Relaxed structures: P-3m1 MgI2(01-11) on Im-3 IrP3(100)

4 cells of MgI2(01-11) on 2 of IrP3(100), with [2-1-10] along [001]; the film is strained by +3.4% and −3.5% in the plane and +0.2% along its normal. The learned potential PET-MAD placed the film on the substrate, for up to three pairs of terminations. DFT then relaxed up to 6 Å on each side of the interface, with the rest of the substrate held and the rest of the film rigid, and the same atoms of each slab alone.

The interface (48 I, 48 Ir, 24 Mg and 144 P atoms), relaxed in r2SCAN+rVV10:
264
Lattice="8.0195 0 0 0 16.039 0 0 0 56" pbc="T T F"
P 8.014 2.872 6.92
P 8.017 5.144 6.914
P 8.014 10.891 6.92
P 8.017 13.164 6.914
P 2.932 0 7.582
P 5.08 0 7.581
P 2.932 8.02 7.582
P 5.08 8.02 7.581
P 4.004 2.99 7.83
P 4.005 5.03 7.833
P 4.004 11.009 7.83
P 4.005 13.05 7.833
Ir 1.95 2.015 8.353
Ir 6.06 2.014 8.355
Ir 1.949 6.005 8.353
Ir 6.061 6.006 8.355
Ir 1.95 10.035 8.353
Ir 6.06 10.033 8.355
Ir 1.949 14.024 8.353
Ir 6.061 14.025 8.355
P 8.017 1.093 9.189
P 1.126 4.01 9.223
P 6.882 4.009 9.223
P 8.016 6.927 9.185
P 8.017 9.112 9.189
P 1.126 12.03 9.223
P 6.882 12.029 9.223
P 8.016 14.946 9.185
P 2.884 1.181 10.295
P 5.126 1.181 10.296
P 2.885 6.838 10.296
P 5.126 6.838 10.298
P 2.884 9.2 10.295
P 5.126 9.2 10.296
P 2.885 14.857 10.296
P 5.126 14.858 10.298
P 1.169 4.01 11.447
P 6.849 4.011 11.447
P 1.169 12.029 11.447
P 6.849 12.03 11.447
P 0.001 1.115 11.513
P 0 6.907 11.514
P 0.001 9.135 11.513
P 0 14.926 11.514
Ir 2.005 2.005 12.317
Ir 6.015 2.005 12.317
Ir 2.005 6.015 12.317
Ir 6.015 6.015 12.317
Ir 2.005 10.024 12.317
Ir 6.015 10.024 12.317
Ir 2.005 14.034 12.317
Ir 6.015 14.034 12.317
P 2.841 0 13.207
P 5.178 0 13.207
P 4.01 2.895 13.153
P 4.01 5.125 13.153
P 2.841 8.02 13.207
P 5.178 8.02 13.207
P 4.01 10.914 13.153
P 4.01 13.144 13.153
P 1.115 2.841 14.322
P 6.904 2.841 14.322
P 1.115 5.178 14.322
P 6.904 5.178 14.322
P 1.115 10.861 14.322
P 6.904 10.861 14.322
P 1.115 13.198 14.322
P 6.904 13.198 14.322
P 2.841 0 15.437
P 5.178 0 15.437
P 2.841 8.02 15.437
P 5.178 8.02 15.437
P 4.01 2.895 15.49
P 4.01 5.125 15.49
P 4.01 10.914 15.49
P 4.01 13.144 15.49
Ir 2.005 2.005 16.327
Ir 6.015 2.005 16.327
Ir 2.005 6.015 16.327
Ir 6.015 6.015 16.327
Ir 2.005 10.024 16.327
Ir 6.015 10.024 16.327
Ir 2.005 14.034 16.327
Ir 6.015 14.034 16.327
P 0 1.115 17.163
P 1.169 4.01 17.217
P 6.851 4.01 17.217
P 0 6.904 17.163
P 0 9.135 17.163
P 1.169 12.029 17.217
P 6.851 12.029 17.217
P 0 14.924 17.163
P 2.895 1.169 18.332
P 5.125 1.169 18.332
P 2.895 6.851 18.332
P 5.125 6.851 18.332
P 2.895 9.188 18.332
P 5.125 9.188 18.332
P 2.895 14.87 18.332
P 5.125 14.87 18.332
P 1.169 4.01 19.447
P 6.851 4.01 19.447
P 1.169 12.029 19.447
P 6.851 12.029 19.447
P 0 1.115 19.5
P 0 6.904 19.5
P 0 9.135 19.5
P 0 14.924 19.5
Ir 2.005 2.005 20.337
Ir 6.015 2.005 20.337
Ir 2.005 6.015 20.337
Ir 6.015 6.015 20.337
Ir 2.005 10.024 20.337
Ir 6.015 10.024 20.337
Ir 2.005 14.034 20.337
Ir 6.015 14.034 20.337
P 2.841 0 21.226
P 5.178 0 21.226
P 4.01 2.895 21.173
P 4.01 5.125 21.173
P 2.841 8.02 21.226
P 5.178 8.02 21.226
P 4.01 10.914 21.173
P 4.01 13.144 21.173
P 1.115 2.841 22.341
P 6.904 2.841 22.341
P 1.115 5.178 22.341
P 6.904 5.178 22.341
P 1.115 10.861 22.341
P 6.904 10.861 22.341
P 1.115 13.198 22.341
P 6.904 13.198 22.341
P 2.841 0 23.457
P 5.178 0 23.457
P 4.01 2.895 23.51
P 4.01 5.125 23.51
P 2.841 8.02 23.457
P 5.178 8.02 23.457
P 4.01 10.914 23.51
P 4.01 13.144 23.51
Ir 2.005 2.005 24.346
Ir 6.015 2.005 24.346
Ir 2.005 6.015 24.346
Ir 6.015 6.015 24.346
Ir 2.005 10.024 24.346
Ir 6.015 10.024 24.346
Ir 2.005 14.034 24.346
Ir 6.015 14.034 24.346
P 0 1.114 25.152
P 1.163 4.011 25.22
P 6.855 4.011 25.22
P 8.018 6.907 25.151
P 0 9.134 25.152
P 1.165 12.03 25.22
P 6.856 12.03 25.22
P 0.001 14.926 25.151
P 2.881 1.175 26.378
P 5.117 1.168 26.37
P 2.891 6.84 26.377
P 5.132 6.849 26.374
P 2.901 9.188 26.37
P 5.138 9.195 26.378
P 2.888 14.869 26.374
P 5.129 14.858 26.378
P 8.014 1.105 27.466
P 1.13 4.005 27.459
P 6.878 4.007 27.463
P 8.012 6.925 27.468
P 0.003 9.124 27.465
P 1.141 12.026 27.464
P 6.889 12.025 27.459
P 0.005 14.944 27.468
Ir 1.936 1.99 28.341
Ir 6.069 1.995 28.332
Ir 1.925 6.019 28.349
Ir 1.949 10.014 28.332
Ir 6.082 10.01 28.341
Ir 6.063 6.03 28.353
Ir 6.093 14.038 28.35
Ir 1.955 14.051 28.353
P 4.001 2.984 28.941
P 3.988 5.025 28.938
P 4.017 11.003 28.941
P 4.029 13.044 28.939
P 5.202 0.001 29.199
P 2.817 8.021 29.198
P 5.213 8.005 29.19
P 2.805 16.024 29.191
P 7.945 2.872 29.836
P 7.945 5.17 29.797
P 0.073 10.891 29.836
P 0.074 13.189 29.797
I 5.314 0.119 31.963
I 2.7 8.139 31.967
I 6.683 8.125 32.25
I 1.329 0.107 32.251
Mg 7.43 2.206 32.324
Mg 0.584 10.225 32.325
Mg 3.236 2.096 32.709
I 5.252 4.135 32.706
Mg 4.777 10.115 32.708
I 2.76 12.154 32.706
I 1.352 4.276 32.882
I 6.661 12.295 32.881
I 7.176 1.79 35.357
I 0.837 9.811 35.357
I 3.196 1.761 35.528
I 4.817 9.781 35.528
Mg 1.124 3.855 35.743
Mg 5.171 3.86 35.685
Mg 2.842 11.88 35.685
Mg 6.888 11.875 35.743
I 3.116 5.93 35.99
I 7.111 5.937 35.974
I 0.901 13.957 35.974
I 4.896 13.95 35.99
I 0.998 3.541 38.64
I 5.008 3.541 38.64
I 3.003 11.56 38.64
I 7.012 11.56 38.64
Mg 3.003 5.611 38.911
Mg 7.012 5.611 38.911
Mg 0.998 13.63 38.911
Mg 5.007 13.63 38.911
I 0.998 7.681 39.182
I 5.008 7.681 39.182
I 3.003 15.701 39.182
I 7.012 15.701 39.182
I 3.003 5.268 41.834
I 7.012 5.268 41.834
I 0.998 13.287 41.834
I 5.008 13.287 41.834
Mg 0.998 7.338 42.105
Mg 5.007 7.338 42.105
Mg 3.003 15.357 42.105
Mg 7.012 15.357 42.105
I 0.998 1.389 42.376
I 5.008 1.389 42.376
I 3.003 9.408 42.376
I 7.012 9.408 42.376
I 0.999 7.034 45.042
I 5.009 7.034 45.042
I 3.004 15.053 45.042
I 7.013 15.053 45.042
Mg 0.998 1.071 45.296
Mg 5.007 1.071 45.296
Mg 3.002 9.09 45.296
Mg 7.012 9.09 45.296
I 3.005 3.176 45.417
I 7.014 3.176 45.417
I 1 11.196 45.417
I 5.009 11.196 45.417
I 0.996 0.864 48.216
I 5.006 0.864 48.216
Mg 2.997 3.024 48.246
Mg 7.006 3.024 48.246
I 3.001 8.883 48.216
I 7.011 8.883 48.216
Mg 0.992 11.043 48.246
Mg 5.001 11.043 48.246
I 0.993 4.769 49.041
I 5.003 4.769 49.041
I 2.998 12.789 49.041
I 7.008 12.789 49.041

The strained slab of P-3m1 MgI2(01-11) alone (48 I and 24 Mg atoms), relaxed in r2SCAN+rVV10:
72
Lattice="8.0195 0 0 0 16.039 0 0 0 30.24" pbc="T T F"
I 1.002 0.212 6.586
I 5.012 0.212 6.586
I 3.007 8.231 6.586
I 7.017 8.231 6.586
Mg 3.004 1.96 7.378
Mg 7.013 1.96 7.378
I 0.997 4.118 7.408
I 5.006 4.118 7.408
Mg 0.999 9.979 7.378
Mg 5.008 9.979 7.378
I 3.001 12.138 7.408
I 7.011 12.138 7.408
I 3.001 1.794 10.209
I 7.011 1.794 10.208
I 0.997 9.814 10.209
I 5.006 9.814 10.209
Mg 0.996 3.9 10.325
Mg 5.006 3.9 10.325
Mg 3.001 11.919 10.325
Mg 7.011 11.919 10.325
I 3.002 5.952 10.59
I 7.012 5.952 10.59
I 0.997 13.972 10.59
I 5.007 13.972 10.59
I 0.996 3.583 13.254
I 5.006 3.583 13.254
I 3.001 11.603 13.254
I 7.011 11.603 13.254
Mg 3.001 5.654 13.525
Mg 7.011 5.654 13.525
Mg 0.996 13.673 13.525
Mg 5.006 13.673 13.525
I 0.996 7.724 13.795
I 5.006 7.724 13.795
I 3.001 15.743 13.795
I 7.011 15.743 13.795
I 3.001 5.31 16.448
I 7.011 5.31 16.448
I 0.996 13.33 16.448
I 5.006 13.33 16.448
Mg 0.996 7.38 16.718
Mg 5.006 7.38 16.718
Mg 3.001 15.4 16.718
Mg 7.011 15.4 16.718
I 0.996 1.431 16.989
I 5.006 1.431 16.989
I 3.001 9.451 16.989
I 7.011 9.451 16.989
I 0.997 7.076 19.656
I 5.007 7.076 19.656
I 3.002 15.096 19.656
I 7.012 15.096 19.656
Mg 0.996 1.113 19.909
Mg 5.005 1.113 19.909
Mg 3.001 9.133 19.909
Mg 7.01 9.133 19.909
I 3.003 3.219 20.031
I 7.013 3.219 20.031
I 0.998 11.238 20.031
I 5.008 11.238 20.031
I 0.995 0.906 22.83
I 5.004 0.906 22.83
I 2.999 8.926 22.83
I 7.009 8.926 22.83
Mg 2.995 3.067 22.86
Mg 7.005 3.067 22.86
Mg 0.99 11.086 22.86
Mg 5 11.086 22.86
I 0.991 4.812 23.654
I 5.001 4.812 23.654
I 2.996 12.832 23.654
I 7.006 12.832 23.654
